Relaxed structures: P21/c Pt5Se4(001) on P31c Si3N4(10-10)

3 cells of Pt5Se4(001) on 2 of Si3N4(10-10), with [1-10] along [1-210]; the film is strained by −1.3% and −4.0% in the plane and +3.0% along its normal. The learned potential PET-MAD placed the film on the substrate, for up to three pairs of terminations. DFT then relaxed up to 6 Å on each side of the interface, with the rest of the substrate held and the rest of the film rigid, and the same atoms of each slab alone.

The interface (96 N, 45 Pt, 36 Se and 72 Si atoms), relaxed in r2SCAN+rVV10:
249
Lattice="0 7.7442 0 -11.2272 0 0 0 0 50.4" pbc="T T F"
Si -5.657 0.753 7.284
Si -0.044 0.753 7.284
N -9.63 1.053 7.426
N -4.016 1.053 7.426
N -9.039 3.832 7.561
N -3.425 3.832 7.561
N -6.952 1.631 7.756
N -1.338 1.631 7.756
N -11.148 6.882 7.775
N -5.534 6.882 7.775
Si -8.588 2.337 7.908
Si -2.974 2.337 7.908
N -8.276 6.314 8.132
N -2.663 6.314 8.132
Si -9.547 7.311 8.386
Si -3.933 7.311 8.386
Si -8.569 4.718 8.876
Si -2.955 4.718 8.876
Si -6.773 6.425 8.895
Si -1.159 6.425 8.895
Si -6.821 1.581 9.574
Si -1.208 1.581 9.574
N -6.881 4.861 9.571
N -1.267 4.861 9.571
N -8.334 2.305 9.725
N -2.721 2.305 9.725
N -11.06 2.429 10.063
N -5.447 2.429 10.063
N -9.642 7.73 10.056
N -6.766 7.704 10.069
N -4.028 7.73 10.056
N -1.152 7.704 10.069
N -9.76 4.974 10.189
N -4.146 4.974 10.189
Si -5.645 4.106 10.501
Si -0.031 4.106 10.501
Si -9.627 1.611 10.587
Si -4.014 1.611 10.587
Si -9.611 6.413 11.139
Si -3.997 6.413 11.139
Si -6.785 7.4 11.742
Si -1.172 7.4 11.742
N -8.209 6.502 12.138
N -2.595 6.502 12.138
N -5.929 3.872 12.233
N -0.316 3.872 12.233
N -11.004 6.506 12.161
N -5.39 6.506 12.161
N -9.697 1.687 12.308
N -4.083 1.687 12.308
N -6.89 1.158 12.613
N -1.277 1.158 12.613
Si -5.615 2.301 12.884
Si -0.001 2.301 12.884
Si -5.615 5.221 13.268
Si -0.001 5.221 13.268
Si -8.422 1.349 13.434
Si -2.808 1.349 13.434
Si -8.422 6.173 13.817
Si -2.808 6.173 13.817
N -9.697 5.03 14.088
N -4.083 5.03 14.088
N -6.89 5.559 14.393
N -1.277 5.559 14.393
N -8.736 0 14.468
N -3.123 0 14.468
N -8.203 2.628 14.591
N -2.589 2.628 14.591
N -11.009 2.664 14.57
N -5.396 2.664 14.57
Si -9.587 3.558 15.004
Si -3.973 3.558 15.004
Si -6.78 2.557 15.583
Si -1.166 2.557 15.583
Si -6.78 5.501 16.126
Si -1.166 5.501 16.126
Si -8.422 0.222 16.154
Si -2.808 0.222 16.154
N -6.89 1.028 16.399
N -1.277 1.028 16.399
N -9.584 3.872 16.704
N -6.777 3.872 16.704
N -3.97 3.872 16.704
N -1.163 3.872 16.704
N -11.009 6.324 16.725
N -8.203 6.324 16.683
N -5.396 6.324 16.725
N -2.589 6.324 16.683
N -9.697 1.028 17.009
N -4.083 1.028 17.009
Si -5.615 0.222 17.253
Si -0.001 0.222 17.253
Si -9.587 5.501 17.282
Si -3.973 5.501 17.282
Si -9.587 2.557 17.825
Si -3.973 2.557 17.825
Si -6.78 3.558 18.403
Si -1.166 3.558 18.403
N -11.009 2.628 18.817
N -5.396 2.628 18.817
N -8.203 2.664 18.838
N -2.589 2.664 18.838
N -5.929 0 18.939
N -0.316 0 18.939
N -9.697 5.559 19.015
N -4.083 5.559 19.015
N -6.89 5.03 19.32
N -1.277 5.03 19.32
Si -5.615 6.173 19.59
Si -0.001 6.173 19.59
Si -5.615 1.349 19.974
Si -0.001 1.349 19.974
Si -8.422 5.221 20.14
Si -2.808 5.221 20.14
Si -8.422 2.301 20.524
Si -2.808 2.301 20.524
N -9.697 1.158 20.795
N -4.083 1.158 20.795
N -6.886 1.695 21.087
N -1.258 1.721 21.113
N -8.751 3.88 21.192
N -3.078 3.879 21.209
N -11.008 6.496 21.269
N -8.19 6.504 21.274
N -5.397 6.524 21.277
N -2.589 6.498 21.28
Si -9.589 7.403 21.675
Si -3.977 7.42 21.706
Si -6.785 6.434 22.291
Si -1.175 6.411 22.275
Si -6.783 1.642 22.811
Si -1.194 1.634 22.845
Si -8.467 4.106 22.903
Si -2.772 4.108 22.914
N -6.916 4.918 23.135
N -8.215 2.447 23.34
N -1.303 4.981 23.273
N -9.569 7.708 23.344
N -1.213 7.736 23.334
N -6.779 0.024 23.395
N -2.619 2.446 23.413
N -5.42 2.48 23.444
N -4.013 7.74 23.395
N -11.111 2.354 23.694
N -4.057 4.903 23.764
Si -9.574 1.586 23.87
Si -4.015 1.623 23.943
N -9.649 4.871 23.905
Si -5.618 4.142 23.998
Si -0.113 4.7 24.585
Si -4.022 6.439 24.569
Si -9.561 6.47 24.566
Si -1.153 7.298 24.994
Si -6.772 7.421 25.096
N -11.095 6.297 25.307
N -5.472 6.454 25.436
Si -0.107 2.256 25.498
N -9.707 1.639 25.602
N -2.726 6.862 25.633
N -5.929 3.803 25.652
N -8.336 6.957 25.661
N -4.102 1.601 25.759
N -1.189 1.022 25.897
N -0.598 3.763 25.946
N -6.86 1.129 26.119
Si -5.626 2.271 26.257
Si -2.788 0.693 26.368
Si -8.534 0.769 26.454
Pt -5.626 5.216 27.026
Pt -1.81 3.607 28.2
Se -9.334 3.321 28.433
Se -5.552 3.363 28.541
Se -1.858 5.959 28.499
Pt -9.384 0.921 28.56
Se -2.17 1.231 28.62
Se -9.403 6.249 28.629
Se -5.588 6.877 28.69
Pt -11.175 3.481 30.085
Pt -7.451 3.506 30.122
Pt -3.662 3.536 30.134
Pt -0.225 0.904 30.233
Pt -7.537 6.146 30.227
Pt -0.036 6.086 30.211
Pt -3.748 6.152 30.185
Pt -3.897 0.985 30.296
Pt -7.562 0.95 30.361
Se -1.835 3.333 31.733
Se -9.332 3.731 31.713
Se -9.566 0.699 31.787
Se -5.634 5.911 31.784
Se -1.933 6.298 31.832
Se -5.727 1.177 31.86
Pt -5.614 3.547 32.054
Pt -9.432 6.08 32.105
Pt -2.009 0.96 32.197
Pt -9.44 2.204 33.883
Pt -1.955 4.785 33.883
Pt -5.697 7.367 33.883
Se -3.435 0.415 34.199
Se -0.468 1.431 34.247
Se -7.178 2.996 34.199
Se -4.21 4.012 34.247
Se -10.92 5.578 34.199
Se -7.952 6.594 34.247
Pt -8.807 0.49 35.836
Pt -6.314 1.332 35.809
Pt -1.322 3.071 35.836
Pt -10.056 3.913 35.809
Pt -5.065 5.652 35.836
Pt -2.571 6.495 35.809
Pt -3.809 2.224 35.859
Pt -7.552 4.805 35.859
Pt -0.067 7.387 35.859
Se -9.66 2.124 37.422
Se -2.175 4.706 37.422
Se -5.917 7.287 37.422
Se -2.95 0.559 37.471
Se -6.692 3.141 37.471
Se -10.435 5.722 37.471
Pt -0.688 1.349 37.787
Pt -4.431 3.93 37.787
Pt -8.173 6.512 37.787
Pt -4.417 0.061 39.52
Pt -8.159 2.643 39.52
Pt -0.674 5.224 39.52
Se -8.193 0.273 39.882
Se -4.454 2.42 39.873
Se -0.709 2.854 39.882
Se -8.197 5.002 39.873
Se -4.451 5.436 39.882
Se -0.712 7.583 39.873
Pt -6.244 0.064 41.4
Pt -9.986 2.645 41.4
Pt -2.501 5.227 41.4
Pt -10.107 0.074 41.463
Pt -2.59 0.062 41.473
Pt -6.333 2.644 41.473
Pt -2.623 2.655 41.463
Pt -10.075 5.225 41.473
Pt -6.365 5.237 41.463
Se -8.197 2.454 43.058
Se -0.712 5.035 43.058
Se -4.455 7.617 43.058
Pt -8.17 0.069 43.178
Se -0.695 0.276 43.151
Pt -0.686 2.651 43.178
Se -4.437 2.858 43.151
Pt -4.428 5.232 43.178
Se -8.18 5.439 43.151

The strained slab of P21/c Pt5Se4(001) alone (45 Pt and 36 Se atoms), relaxed in r2SCAN+rVV10:
81
Lattice="0 7.7442 0 -11.2272 0 0 0 0 28" pbc="T T F"
Se -5.732 0.671 6.653
Pt -9.45 0.882 6.679
Se -9.475 3.253 6.653
Pt -1.966 3.463 6.679
Se -1.99 5.834 6.653
Pt -5.708 6.045 6.679
Se -1.941 1.079 6.762
Se -5.684 3.66 6.762
Se -9.426 6.242 6.762
Pt -7.54 0.878 8.385
Pt -3.821 0.89 8.354
Pt -0.149 0.894 8.436
Pt -7.563 3.471 8.354
Pt -3.892 3.476 8.436
Pt -0.055 3.459 8.385
Pt -3.797 6.04 8.385
Pt -7.634 6.057 8.436
Pt -0.078 6.052 8.354
Se -9.451 0.681 9.973
Se -5.699 1.106 9.961
Se -1.966 3.262 9.973
Se -9.442 3.688 9.961
Se -5.708 5.843 9.973
Se -1.957 6.269 9.961
Pt -2.003 0.888 10.3
Pt -5.746 3.47 10.3
Pt -9.488 6.051 10.3
Pt -9.46 2.181 12.049
Pt -1.975 4.763 12.049
Pt -5.718 7.344 12.049
Se -3.456 0.392 12.365
Se -0.488 1.408 12.412
Se -7.198 2.974 12.365
Se -4.231 3.99 12.412
Se -10.941 5.555 12.365
Se -7.973 6.571 12.412
Pt -8.828 0.467 14.001
Pt -6.335 1.309 13.974
Pt -3.83 2.201 14.025
Pt -1.343 3.048 14.001
Pt -10.077 3.891 13.974
Pt -7.573 4.783 14.025
Pt -5.085 5.63 14.001
Pt -2.592 6.472 13.974
Pt -0.088 7.364 14.025
Se -2.971 0.537 15.636
Se -9.68 2.102 15.588
Se -6.713 3.118 15.636
Se -2.196 4.683 15.588
Se -10.455 5.7 15.636
Se -5.938 7.264 15.588
Pt -0.709 1.326 15.952
Pt -4.451 3.908 15.952
Pt -8.194 6.489 15.952
Pt -4.438 0.039 17.686
Pt -8.18 2.62 17.686
Pt -0.695 5.202 17.686
Se -8.214 0.25 18.047
Se -4.475 2.397 18.038
Se -0.729 2.832 18.047
Se -8.217 4.979 18.038
Se -4.472 5.413 18.047
Se -0.733 7.56 18.038
Pt -6.264 0.041 19.566
Pt -2.611 0.04 19.638
Pt -10.128 0.051 19.629
Pt -10.007 2.623 19.566
Pt -6.353 2.621 19.638
Pt -2.643 2.633 19.629
Pt -10.095 5.202 19.638
Pt -6.386 5.214 19.629
Pt -2.522 5.204 19.566
Se -8.218 2.431 21.224
Se -0.733 5.013 21.224
Se -4.475 7.594 21.224
Pt -8.191 0.047 21.344
Se -0.716 0.254 21.317
Pt -0.706 2.628 21.344
Se -4.458 2.835 21.317
Pt -4.449 5.209 21.344
Se -8.2 5.417 21.317

The interface (96 N, 45 Pt, 36 Se and 72 Si atoms), relaxed in r2SCAN+rVV10:
249
Lattice="0 7.7442 0 -11.2272 0 0 0 0 50.4" pbc="T T F"
N -10.384 6.242 7.025
N -4.771 6.242 7.025
N -9.709 1.291 7.208
N -4.096 1.291 7.208
N -8.443 3.973 7.606
N -2.829 3.973 7.606
Si -10.549 0.008 7.716
Si -4.936 0.008 7.716
Si -9.388 5.329 7.908
Si -3.775 5.329 7.908
Si -9.474 2.566 8.217
Si -3.86 2.566 8.217
Si -7.068 3.574 8.875
Si -1.454 3.574 8.875
N -11.09 2.799 9.113
N -5.476 2.799 9.113
N -5.782 0 9.259
N -0.168 0 9.259
N -8.212 2.407 9.415
N -2.599 2.407 9.415
N -9.683 5.553 9.582
N -4.07 5.553 9.582
N -6.954 5.07 9.78
N -1.34 5.07 9.78
Si -5.631 6.179 10.036
Si -0.017 6.179 10.036
Si -5.647 1.431 10.304
Si -0.034 1.431 10.304
Si -8.431 5.232 10.699
Si -2.817 5.232 10.699
Si -8.442 2.238 11.065
Si -2.828 2.238 11.065
N -9.784 1.181 11.277
N -4.171 1.181 11.277
N -6.88 1.651 11.565
N -1.266 1.651 11.565
N -8.733 3.848 11.669
N -3.12 3.848 11.669
N -11.046 6.541 11.723
N -5.433 6.541 11.723
N -8.233 6.516 11.818
N -2.62 6.516 11.818
Si -9.64 7.454 12.18
Si -4.027 7.454 12.18
Si -6.78 6.429 12.765
Si -1.166 6.429 12.765
Si -6.78 1.629 13.308
Si -1.166 1.629 13.308
Si -8.422 4.094 13.337
Si -2.808 4.094 13.337
N -6.89 4.9 13.581
N -1.277 4.9 13.581
N -9.584 0 13.886
N -6.777 0 13.886
N -3.97 0 13.886
N -1.163 0 13.886
N -11.009 2.452 13.908
N -8.203 2.452 13.866
N -5.396 2.452 13.908
N -2.589 2.452 13.866
N -9.697 4.9 14.192
N -4.083 4.9 14.192
Si -5.615 4.094 14.436
Si -0.001 4.094 14.436
Si -9.587 1.629 14.465
Si -3.973 1.629 14.465
Si -9.587 6.429 15.008
Si -3.973 6.429 15.008
Si -6.78 7.431 15.586
Si -1.166 7.431 15.586
N -11.009 6.5 15.999
N -8.203 6.536 16.02
N -5.396 6.5 15.999
N -2.589 6.536 16.02
N -5.929 3.872 16.122
N -0.316 3.872 16.122
N -9.697 1.687 16.197
N -4.083 1.687 16.197
N -6.89 1.158 16.503
N -1.277 1.158 16.503
Si -5.615 2.301 16.773
Si -0.001 2.301 16.773
Si -5.615 5.221 17.157
Si -0.001 5.221 17.157
Si -8.422 1.349 17.323
Si -2.808 1.349 17.323
Si -8.422 6.173 17.707
Si -2.808 6.173 17.707
N -9.697 5.03 17.977
N -4.083 5.03 17.977
N -6.89 5.559 18.282
N -1.277 5.559 18.282
N -8.736 0 18.358
N -3.123 0 18.358
N -8.203 2.628 18.48
N -2.589 2.628 18.48
N -11.009 2.664 18.459
N -5.396 2.664 18.459
Si -9.587 3.558 18.894
Si -3.973 3.558 18.894
Si -6.78 2.557 19.472
Si -1.166 2.557 19.472
Si -8.422 0.222 20.044
Si -2.808 0.222 20.044
Si -6.78 5.501 20.015
Si -1.166 5.501 20.015
N -6.89 1.028 20.288
N -1.277 1.028 20.288
N -9.584 3.872 20.593
N -6.777 3.872 20.593
N -3.97 3.872 20.593
N -1.163 3.872 20.593
N -11.009 6.324 20.614
N -8.203 6.324 20.572
N -5.396 6.324 20.614
N -2.589 6.324 20.572
N -9.697 1.028 20.898
N -4.083 1.028 20.898
Si -5.615 0.222 21.143
Si -0.001 0.222 21.143
Si -9.587 5.501 21.171
Si -3.973 5.501 21.171
Si -9.576 2.56 21.709
Si -3.965 2.553 21.738
Si -6.75 3.551 22.297
Si -1.189 3.552 22.292
N -11.012 2.642 22.663
N -5.378 2.619 22.745
N -8.191 2.685 22.732
N -0.356 0.017 22.81
N -2.593 2.644 22.78
N -5.89 0.012 22.868
N -4.098 5.52 22.9
N -9.726 5.588 22.869
N -6.876 5.024 23.215
N -1.308 5.02 23.196
Si -0.055 6.171 23.419
Si -5.582 6.178 23.524
Si -0.047 1.393 23.814
Si -5.574 1.351 23.943
Si -8.439 5.205 23.947
Si -2.833 5.231 24.05
Si -8.427 2.377 24.43
Si -2.792 2.298 24.509
N -9.698 1.203 24.579
N -4.078 1.169 24.829
N -1.178 1.797 25.015
N -8.924 3.928 24.985
N -8.15 6.577 24.989
N -6.886 1.77 25.05
N -3.144 3.889 25.128
N -10.976 6.574 25.085
N -2.576 6.553 25.097
N -5.364 6.49 25.232
Si -9.555 7.415 25.175
Si -3.915 7.407 25.803
Si -6.828 6.332 26.109
Si -1.152 6.416 26.121
Si -8.621 3.978 26.688
Si -2.407 4.047 26.684
Si -7.152 1.541 26.765
Si -0.902 1.564 26.78
N -7.204 4.871 26.847
N -1.034 4.902 26.767
N -8.607 2.306 27.027
N -2.333 2.448 27.228
N -6.932 7.665 27.19
N -1.257 7.707 27.165
Pt -10.317 2.043 28.419
Se -10.195 4.486 28.454
Pt -2.949 7.388 28.459
Pt -6.481 4.822 28.78
Se -2.807 1.965 28.936
Se -3.163 5.012 28.904
Se -10.32 7.393 28.863
Se -6.436 2.445 28.989
Se -6.639 7.163 29.007
Pt -0.869 2.14 30.356
Pt -8.584 4.699 30.397
Pt -1.187 4.741 30.435
Pt -0.982 7.289 30.417
Pt -4.656 7.383 30.429
Pt -8.398 2.143 30.477
Pt -8.558 7.311 30.537
Pt -4.686 2.236 30.645
Pt -4.852 4.814 30.734
Se -10.264 1.921 31.996
Se -10.465 4.911 31.96
Se -2.823 7.148 32.018
Se -2.737 2.403 32.148
Se -6.553 7.543 32.138
Se -6.768 4.54 32.151
Pt -10.37 7.283 32.39
Pt -6.564 2.176 32.49
Pt -2.827 4.8 32.489
Pt -2.797 0.845 34.183
Pt -10.281 3.426 34.183
Pt -6.539 6.008 34.183
Se -0.541 0.072 34.546
Se -5.059 1.637 34.499
Se -8.026 2.653 34.546
Se -1.316 4.219 34.499
Se -4.284 5.235 34.546
Se -8.801 6.8 34.499
Pt -10.914 1.712 36.135
Pt -2.18 2.554 36.108
Pt -7.171 4.293 36.135
Pt -9.665 5.136 36.108
Pt -3.429 6.875 36.135
Pt -5.922 7.717 36.108
Pt -8.427 0.865 36.158
Pt -4.684 3.446 36.158
Pt -0.942 6.028 36.158
Se -2.576 0.765 37.721
Se -10.061 3.347 37.721
Se -6.319 5.928 37.721
Se -5.544 1.782 37.77
Se -1.801 4.363 37.77
Se -9.286 6.945 37.77
Pt -7.806 2.571 38.086
Pt -4.063 5.153 38.086
Pt -0.321 7.734 38.086
Pt -4.077 1.284 39.82
Pt -0.335 3.865 39.82
Pt -7.819 6.447 39.82
Se -7.782 1.061 40.172
Se -0.3 1.495 40.181
Se -4.04 3.643 40.172
Se -7.785 4.077 40.181
Se -0.297 6.224 40.172
Se -4.043 6.658 40.181
Pt -2.25 1.286 41.699
Pt -9.735 3.868 41.699
Pt -5.992 6.449 41.699
Pt -9.614 1.296 41.763
Pt -5.904 1.285 41.772
Pt -5.871 3.878 41.763
Pt -2.161 3.866 41.772
Pt -9.646 6.448 41.772
Pt -2.129 6.459 41.763
Se -4.039 1.095 43.358
Se -0.297 3.677 43.358
Se -7.782 6.258 43.358
Pt -0.323 1.292 43.477
Se -7.799 1.499 43.451
Pt -7.808 3.873 43.477
Se -4.056 4.08 43.451
Pt -4.066 6.455 43.477
Se -0.314 6.662 43.451
